Relaxed crystal structures

HfPd6Sn (P4/mmm), relaxed in BEEF-vdW:
{"group": "P4/mmm", "cell": {"a": 4.053, "c": 8.116}, "sites": [["Hf", "1a", 0, 0, 0], ["Pd", "1c", 0.5, 0.5, 0], ["Pd", "1d", 0.5, 0.5, 0.5], ["Pd", "4i", 0, 0.5, 0.2442], ["Sn", "1b", 0, 0, 0.5]]}
